Relaxed structures: Fm-3m LiF(100) on F-43m AlP(100)

4 cells of LiF(100) on 2 of AlP(100), with [01-1] along [001]; the film is strained by −2.6% and −2.6% in the plane and +2.1% along its normal. The learned potential PET-MAD placed the film on the substrate, for up to three pairs of terminations. DFT then relaxed up to 6 Å on each side of the interface, with the rest of the substrate held and the rest of the film rigid, and the same atoms of each slab alone.

The interface (14 Al, 36 F, 36 Li and 14 P atoms), relaxed in r2SCAN+rVV10:
100
Lattice="3.8633 3.8633 0 -3.8633 3.8633 0 0 0 50.4" pbc="T T F"
P -1.929 3.616 7.346
P 1.932 4.116 7.346
Al -1.928 5.798 7.374
Al -3.862 3.863 8.754
Al 0 3.86 8.757
P 0.017 1.929 10.147
P -0.017 5.794 10.144
Al -1.929 5.796 11.521
Al 1.932 5.794 11.497
P -1.932 3.863 12.874
P 1.932 3.863 12.874
Al 0 0 14.239
Al 0 3.863 14.239
P 0 1.932 15.605
P 0 5.795 15.605
Al -1.932 1.932 16.971
Al 1.932 1.932 16.971
P -1.932 3.863 18.337
P 1.932 3.863 18.337
Al 0 3.86 19.703
Al 0 7.725 19.714
P -0.001 1.938 21.078
P -0.001 5.783 21.078
Al -1.933 5.793 22.462
Al 1.931 5.792 22.462
P -2.161 3.861 23.862
P 2.159 3.86 23.863
Al -0.001 3.853 24.394
F -0.002 3.84 26.25
Li -2.061 3.839 26.556
Li 2.056 3.838 26.559
Li -0.002 1.831 26.907
F -1.935 5.771 26.871
Li -0.003 5.843 26.915
F 1.929 5.771 26.871
F -0.003 7.701 26.95
Li -1.935 5.769 28.837
Li 1.929 5.769 28.833
F -0.003 1.937 28.874
F -1.907 3.837 28.905
F 1.9 3.837 28.904
F -0.003 5.736 28.873
Li -0.003 7.7 28.885
Li -0.004 3.836 29.053
Li -0.004 1.896 30.937
Li -1.943 3.835 30.929
Li 1.936 3.836 30.927
F -1.935 5.768 30.934
Li -0.004 5.775 30.939
F 1.928 5.768 30.934
F -0.003 7.699 30.921
F -0.003 3.836 30.958
F -0.004 1.904 32.965
F -1.936 3.835 32.965
Li -0.004 3.835 32.965
F 1.928 3.835 32.965
Li -1.936 5.767 32.965
F -0.004 5.767 32.965
Li 1.928 5.767 32.965
Li -0.004 7.699 32.965
Li -0.004 1.904 34.989
Li -1.936 3.835 34.989
F -0.004 3.835 34.989
Li 1.928 3.835 34.989
F -1.936 5.767 34.989
Li -0.004 5.767 34.989
F 1.928 5.767 34.989
F -0.004 7.699 34.989
F -0.004 1.904 37.013
F -1.936 3.835 37.013
Li -0.004 3.835 37.013
F 1.928 3.835 37.013
Li -1.936 5.767 37.013
F -0.004 5.767 37.013
Li 1.928 5.767 37.013
Li -0.004 7.699 37.013
Li -0.004 1.904 39.037
Li -1.936 3.835 39.037
F -0.004 3.835 39.037
Li 1.928 3.835 39.037
F -1.936 5.767 39.037
Li -0.004 5.767 39.037
F 1.928 5.767 39.037
F -0.004 7.699 39.037
F -0.002 1.904 41.068
F -1.933 3.835 41.068
Li 0 3.835 41.074
F 1.93 3.835 41.068
Li -1.932 5.767 41.074
F -0.002 5.767 41.068
Li 1.931 5.767 41.074
Li 0 7.699 41.074
Li 0 1.901 43.046
Li -1.932 3.833 43.046
Li 1.931 3.833 43.046
Li 0 5.765 43.046
F -0.001 3.836 43.128
F -1.933 5.767 43.128
F 1.931 5.767 43.128
F -0.001 7.699 43.128

The strained slab of Fm-3m LiF(100) alone (36 F and 36 Li atoms), relaxed in r2SCAN+rVV10:
72
Lattice="3.8633 3.8633 0 -3.8633 3.8633 0 0 0 30.24" pbc="T T F"
F -0.002 3.83 6.997
F -1.934 5.762 6.998
F 1.929 5.762 6.998
F -0.002 7.694 6.997
Li -0.002 1.899 7.057
Li -1.933 3.83 7.056
Li 1.929 3.83 7.057
Li -0.002 5.762 7.057
F -0.003 1.899 9.044
F -1.934 3.831 9.044
Li -0.004 3.831 9.036
F 1.929 3.83 9.044
Li -1.935 5.761 9.032
F -0.003 5.762 9.044
Li 1.928 5.76 9.03
Li -0.004 7.694 9.032
Li -0.005 1.898 11.069
Li -1.936 3.83 11.07
F -0.004 3.831 11.069
Li 1.928 3.829 11.071
F -1.936 5.762 11.07
Li -0.003 5.762 11.071
F 1.927 5.762 11.07
F -0.004 7.694 11.07
F -0.006 1.899 13.095
F -1.937 3.831 13.095
Li -0.006 3.831 13.095
F 1.926 3.831 13.095
Li -1.937 5.763 13.095
F -0.006 5.763 13.095
Li 1.926 5.763 13.095
Li -0.006 7.694 13.095
Li -0.006 1.899 15.12
Li -1.937 3.831 15.12
F -0.006 3.831 15.12
Li 1.926 3.831 15.12
F -1.937 5.763 15.12
Li -0.006 5.763 15.12
F 1.926 5.763 15.12
F -0.006 7.694 15.12
F -0.006 1.899 17.144
F -1.937 3.831 17.144
Li -0.006 3.831 17.144
F 1.926 3.831 17.144
Li -1.937 5.763 17.144
F -0.006 5.763 17.144
Li 1.926 5.763 17.144
Li -0.006 7.694 17.144
Li -0.006 1.899 19.168
Li -1.937 3.831 19.168
F -0.006 3.831 19.168
Li 1.926 3.831 19.168
F -1.937 5.763 19.168
Li -0.006 5.763 19.168
F 1.926 5.763 19.168
F -0.006 7.694 19.168
F -0.004 1.899 21.198
F -1.935 3.831 21.198
Li -0.002 3.831 21.204
F 1.928 3.831 21.198
Li -1.934 5.763 21.204
F -0.003 5.763 21.198
Li 1.93 5.763 21.204
Li -0.002 7.694 21.204
Li -0.002 1.897 23.177
Li -1.934 3.829 23.177
Li 1.929 3.829 23.177
Li -0.002 5.76 23.177
F -0.003 3.831 23.259
F -1.934 5.763 23.259
F 1.929 5.763 23.259
F -0.003 7.695 23.259

The interface (14 Al, 36 F, 36 Li and 14 P atoms), relaxed in r2SCAN+rVV10:
100
Lattice="3.8633 3.8633 0 -3.8633 3.8633 0 0 0 51.84" pbc="T T F"
P -1.93 3.85 6.581
Al -3.37 3.862 8.272
Al -0.495 3.865 8.277
P 0.002 1.931 9.545
P -0.004 5.797 9.547
Al 1.932 1.963 10.928
Al 1.933 5.763 10.923
P -1.931 3.861 12.264
P 1.931 3.864 12.303
Al 0 0 13.645
Al 0 3.863 13.645
P 0 1.932 15.011
P 0 5.795 15.011
Al -1.932 1.932 16.377
Al 1.932 1.932 16.377
P -1.932 3.863 17.742
P 1.932 3.863 17.742
Al 0 0 19.108
Al 0 3.863 19.108
P -0.001 1.931 20.482
P 0 5.795 20.463
Al -1.913 5.793 21.835
Al 1.911 5.792 21.836
P -1.931 3.861 23.219
P 1.929 3.86 23.219
Al -0.001 0.477 24.494
Al -0.002 3.369 24.498
P -0.01 1.918 26.158
F 0.105 0.403 29.027
F -1.832 2.343 29.033
F 2.042 2.342 29.025
F 0.104 4.276 28.996
Li 0.106 2.344 29.069
Li -1.828 4.274 29.057
Li 2.036 4.274 29.056
Li 0.105 6.203 29.087
Li 0.104 0.409 31.046
Li -1.827 2.341 31.044
Li 2.036 2.341 31.045
Li 0.104 4.271 31.049
F 0.105 2.342 31.059
F -1.825 4.273 31.06
F 2.034 4.272 31.06
F 0.104 6.202 31.065
F 0.104 0.409 33.081
F -1.827 2.34 33.082
Li 0.104 2.34 33.079
F 2.036 2.34 33.083
Li -1.827 4.272 33.078
F 0.104 4.271 33.083
Li 2.036 4.272 33.078
Li 0.104 6.203 33.078
Li 0.104 0.408 35.106
Li -1.827 2.34 35.106
F 0.104 2.34 35.106
Li 2.036 2.34 35.106
F -1.827 4.272 35.106
Li 0.104 4.272 35.106
F 2.036 4.272 35.106
F 0.104 6.203 35.106
F 0.104 0.408 37.13
F -1.827 2.34 37.13
Li 0.104 2.34 37.13
F 2.036 2.34 37.13
Li -1.827 4.272 37.13
F 0.104 4.272 37.13
Li 2.036 4.272 37.13
Li 0.104 6.203 37.13
Li 0.104 0.408 39.154
Li -1.827 2.34 39.154
F 0.104 2.34 39.154
Li 2.036 2.34 39.154
F -1.827 4.272 39.154
Li 0.104 4.272 39.154
F 2.036 4.272 39.154
F 0.104 6.203 39.154
F 0.104 0.408 41.178
F -1.827 2.34 41.178
Li 0.104 2.34 41.178
F 2.036 2.34 41.178
Li -1.827 4.272 41.178
F 0.104 4.272 41.178
Li 2.036 4.272 41.178
Li 0.104 6.203 41.178
Li 0.108 0.408 43.215
Li -1.824 2.34 43.215
F 0.107 2.34 43.209
Li 2.04 2.34 43.215
F -1.825 4.272 43.209
Li 0.108 4.271 43.215
F 2.038 4.271 43.209
F 0.107 6.203 43.209
Li 0.108 2.338 45.187
Li -1.824 4.269 45.187
Li 2.039 4.269 45.187
Li 0.108 6.201 45.187
F 0.107 0.408 45.269
F -1.824 2.34 45.269
F 2.039 2.34 45.269
F 0.107 4.272 45.269
